Relaxed crystal structures

NiAgBi2 (P-3m1), relaxed in r2SCAN:
{"group": "P-3m1", "cell": {"a": 4.301, "c": 5.634}, "sites": [["Ni", "1a", 0, 0, 0], ["Ag", "1b", 0, 0, 0.5], ["Bi", "2d", "1/3", "2/3", 0.2038]]}

TlPbBi (Cmc21), relaxed in r2SCAN:
{"group": "Cmc2_1", "cell": {"a": 5.588, "b": 9.846, "c": 7.196}, "sites": [["Tl", "4a", 0, -0.0026, 0], ["Pb", "4a", 0, 0.3336, 0.2725], ["Bi", "4a", 0, 0.3344, 0.7132]]}

TlPbBi (Imm2), relaxed in r2SCAN:
{"group": "Imm2", "cell": {"a": 3.571, "b": 4.361, "c": 12.465}, "sites": [["Tl", "2a", 0, 0, 0], ["Pb", "2a", 0, 0, 0.3135], ["Bi", "2a", 0, 0, 0.6708]]}

Cs2Au3Bi4 (Fmmm), relaxed in r2SCAN:
{"group": "Fmmm", "cell": {"a": 7.581, "b": 12.942, "c": 13.711}, "sites": [["Cs", "8i", 0, 0, 0.3614], ["Au", "4a", 0, 0, 0], ["Au", "8e", 0.25, 0.25, 0], ["Bi", "16m", 0, 0.1719, 0.1276]]}

Sr3PdBi2 (Pnma), relaxed in r2SCAN:
{"group": "Pnma", "cell": {"a": 13.105, "b": 4.827, "c": 12.773}, "sites": [["Sr", "4c", 0.0539, 0.25, 0.1256], ["Sr", "4c", 0.2277, 0.25, 0.8022], ["Sr", "4c", 0.3843, 0.25, 0.0492], ["Pd", "4c", 0.1243, 0.25, 0.3672], ["Bi", "4c", 0.304, 0.25, 0.4964], ["Bi", "4c", 0.4885, 0.25, 0.8079]]}
